Relaxed structures from a DFT study of AlClF adsorbed on Al/Co-terminated CoAl(110)

They can include metastable forms and reference structures, such as a clean host or a free molecule. Learned potentials proposed many of the starting structures, and made any amorphous part.

A slab (Al33ClCo32F), relaxed in rev-vdW-DF2 with the first 32 atoms held:
67
Lattice="9.8332 0 0 -3.2777 9.2708 0 0 0 22.5" pbc="T T F"
Al 0 0 6
Co 2.458 0 6
Al 4.917 0 6
Co 7.375 0 6
Co -0.819 2.318 6
Al 1.639 2.318 6
Co 4.097 2.318 6
Al 6.555 2.318 6
Al -1.639 4.635 6
Co 0.819 4.635 6
Al 3.278 4.635 6
Co 5.736 4.635 6
Co -2.458 6.953 6
Al 0 6.953 6
Co 2.458 6.953 6
Al 4.917 6.953 6
Co 0.819 1.159 8.007
Al 3.278 1.159 8.007
Co 5.736 1.159 8.007
Al 8.194 1.159 8.007
Al 0 3.477 8.007
Co 2.458 3.477 8.007
Al 4.917 3.477 8.007
Co 7.375 3.477 8.007
Co -0.819 5.794 8.007
Al 1.639 5.794 8.007
Co 4.097 5.794 8.007
Al 6.555 5.794 8.007
Al -1.639 8.112 8.007
Co 0.819 8.112 8.007
Al 3.278 8.112 8.007
Co 5.736 8.112 8.007
Al 0.008 0.011 10.041
Co 2.447 0.011 10.011
Al 4.919 0.001 10.01
Co -0.806 2.311 10.011
Al 1.638 2.317 10.047
Co 4.092 2.323 9.991
Al 6.551 2.32 10.014
Al -1.638 4.638 10.01
Co 0.826 4.632 9.991
Al 3.28 4.639 10.016
Co 5.737 4.636 9.999
Al 0.004 6.949 10.014
Al 4.909 6.943 10.015
Co 2.459 6.954 9.999
Co 7.364 6.955 9.993
Co 4.103 9.261 9.993
Co 5.72 1.159 11.93
Co 2.477 3.503 11.943
Co 7.381 3.489 11.933
Co -0.814 5.779 11.93
Co 4.093 5.789 11.945
Co 0.829 8.122 11.933
Co 5.737 8.113 11.966
Co 0.821 1.162 12.082
Al 3.298 1.162 12.105
Al 8.141 1.161 12.07
Al -0.004 3.498 12.104
Al 4.933 3.479 12.144
Al 1.635 5.81 12.144
Al -1.619 8.063 12.069
Al 6.561 5.808 12.15
Al 3.289 8.122 12.151
Al 6.083 8.594 14.13
Cl 0.801 1.143 14.499
F 5.677 7.997 15.626

A slab (Al33ClCo32F), relaxed in rev-vdW-DF2 with the first 32 atoms held:
67
Lattice="9.8332 0 0 -3.2777 9.2708 0 0 0 22.5" pbc="T T F"
Al 0 0 6
Co 2.458 0 6
Al 4.917 0 6
Co 7.375 0 6
Co -0.819 2.318 6
Al 1.639 2.318 6
Co 4.097 2.318 6
Al 6.555 2.318 6
Al -1.639 4.635 6
Co 0.819 4.635 6
Al 3.278 4.635 6
Co 5.736 4.635 6
Co -2.458 6.953 6
Al 0 6.953 6
Co 2.458 6.953 6
Al 4.917 6.953 6
Co 0.819 1.159 8.007
Al 3.278 1.159 8.007
Co 5.736 1.159 8.007
Al 8.194 1.159 8.007
Al 0 3.477 8.007
Co 2.458 3.477 8.007
Al 4.917 3.477 8.007
Co 7.375 3.477 8.007
Co -0.819 5.794 8.007
Al 1.639 5.794 8.007
Co 4.097 5.794 8.007
Al 6.555 5.794 8.007
Al -1.639 8.112 8.007
Co 0.819 8.112 8.007
Al 3.278 8.112 8.007
Co 5.736 8.112 8.007
Al 4.916 0.003 10.024
Co 7.376 -0.001 9.991
Co -0.818 2.317 9.992
Al 1.639 2.314 9.996
Co 4.103 2.329 10.022
Al 6.553 2.319 10.015
Co 0.811 4.636 9.998
Al 3.27 4.641 10.023
Co 5.727 4.626 10.022
Al 8.192 4.635 10.024
Co -2.454 6.948 10.001
Al 0.001 6.952 10.02
Co 2.455 6.961 9.998
Al 4.92 6.955 9.996
Al -3.27 9.265 10.015
Co -0.813 9.268 10.001
Co 0.848 1.17 11.925
Co 2.404 3.455 11.915
Co -0.815 5.795 11.947
Co 4.099 5.853 11.915
Co 0.82 8.107 11.947
Co 5.735 8.081 11.925
Co 5.764 1.191 11.96
Co 7.354 3.44 11.959
Al 8.24 1.127 12.083
Al 1.648 5.787 12.133
Al -1.644 8.116 12.141
Al 3.309 1.158 12.154
Al -0.043 3.468 12.168
Al 6.567 5.765 12.155
Al 3.272 8.155 12.168
Al 4.818 3.546 12.288
Al 6.513 2.352 13.978
F 5.063 3.375 14.246
Cl 7.35 1.759 15.82

A slab (Al33ClCo32F), relaxed in rev-vdW-DF2 with the first 32 atoms held:
67
Lattice="9.8332 0 0 -3.2777 9.2708 0 0 0 22.5" pbc="T T F"
Al 0 0 6
Co 2.458 0 6
Al 4.917 0 6
Co 7.375 0 6
Co -0.819 2.318 6
Al 1.639 2.318 6
Co 4.097 2.318 6
Al 6.555 2.318 6
Al -1.639 4.635 6
Co 0.819 4.635 6
Al 3.278 4.635 6
Co 5.736 4.635 6
Co -2.458 6.953 6
Al 0 6.953 6
Co 2.458 6.953 6
Al 4.917 6.953 6
Co 0.819 1.159 8.007
Al 3.278 1.159 8.007
Co 5.736 1.159 8.007
Al 8.194 1.159 8.007
Al 0 3.477 8.007
Co 2.458 3.477 8.007
Al 4.917 3.477 8.007
Co 7.375 3.477 8.007
Co -0.819 5.794 8.007
Al 1.639 5.794 8.007
Co 4.097 5.794 8.007
Al 6.555 5.794 8.007
Al -1.639 8.112 8.007
Co 0.819 8.112 8.007
Al 3.278 8.112 8.007
Co 5.736 8.112 8.007
Co 2.451 0 9.993
Co 7.377 0.001 10
Co -0.817 2.311 9.993
Al 1.646 2.327 10.024
Co 4.091 2.323 10.008
Al 6.556 2.319 10.008
Co 0.826 4.632 10.008
Al 3.275 4.632 10.045
Co 5.73 4.64 9.993
Al 8.188 4.639 10.017
Co 2.464 6.949 9.993
Co -2.458 6.955 10
Al 0.001 6.954 10.008
Al 4.918 6.955 10.014
Al 1.644 9.266 10.017
Al 6.552 9.267 10.027
Co 5.754 1.175 11.937
Co 7.349 3.468 11.928
Co -0.811 5.816 11.937
Co 4.114 5.819 11.946
Co 0.82 8.085 11.928
Co 5.727 8.099 11.945
Co 0.844 1.193 11.973
Co 2.445 3.457 12.022
Al 3.307 1.104 12.075
Al -0.062 3.486 12.075
Al 4.919 3.486 12.127
Al 1.647 5.8 12.127
Al 6.572 5.791 12.145
Al 3.269 8.127 12.145
Al 8.22 1.163 12.156
Al -1.644 8.137 12.156
Al 1.275 1.801 14.135
F 2.255 3.192 14.393
Cl 0.668 0.936 15.961

A slab (Al33ClCo32F), relaxed in rev-vdW-DF2 with the first 32 atoms held:
67
Lattice="9.8332 0 0 -3.2777 9.2708 0 0 0 22.5" pbc="T T F"
Al 0 0 6
Co 2.458 0 6
Al 4.917 0 6
Co 7.375 0 6
Co -0.819 2.318 6
Al 1.639 2.318 6
Co 4.097 2.318 6
Al 6.555 2.318 6
Al -1.639 4.635 6
Co 0.819 4.635 6
Al 3.278 4.635 6
Co 5.736 4.635 6
Co -2.458 6.953 6
Al 0 6.953 6
Co 2.458 6.953 6
Al 4.917 6.953 6
Co 0.819 1.159 8.007
Al 3.278 1.159 8.007
Co 5.736 1.159 8.007
Al 8.194 1.159 8.007
Al 0 3.477 8.007
Co 2.458 3.477 8.007
Al 4.917 3.477 8.007
Co 7.375 3.477 8.007
Co -0.819 5.794 8.007
Al 1.639 5.794 8.007
Co 4.097 5.794 8.007
Al 6.555 5.794 8.007
Al -1.639 8.112 8.007
Co 0.819 8.112 8.007
Al 3.278 8.112 8.007
Co 5.736 8.112 8.007
Al 0.013 0.007 10.008
Al 4.925 0.015 10.012
Co 7.388 0.011 9.98
Al 1.637 2.303 10.008
Co 4.098 2.317 10.005
Al 6.553 2.323 10.027
Co 9.009 2.321 9.991
Co 0.813 4.619 9.98
Al 3.28 4.634 10.037
Al 8.189 4.636 10.027
Co 5.714 4.651 10.025
Al -0.011 6.941 10.012
Co -2.457 6.953 10.006
Co 2.459 6.953 9.992
Al 4.919 6.951 10.036
Co -0.8 9.257 10.009
Co 0.828 1.154 11.938
Co 2.441 3.425 11.926
Co 5.779 8.145 11.925
Co 5.747 1.158 11.963
Co 7.372 3.479 11.95
Co -0.815 5.785 11.963
Al 1.62 5.755 12
Co 4.108 5.788 12.042
Co 0.844 8.094 11.958
Al 3.309 8.143 12
Al 8.21 1.175 12.147
Al -0.01 3.456 12.147
Al 4.916 3.457 12.14
Al 6.574 5.801 12.14
Al 3.28 1.127 12.16
Al -1.609 8.121 12.16
Al 1.366 7.73 14.097
Cl 3.354 6.326 14.262
F 1.01 7.983 15.695
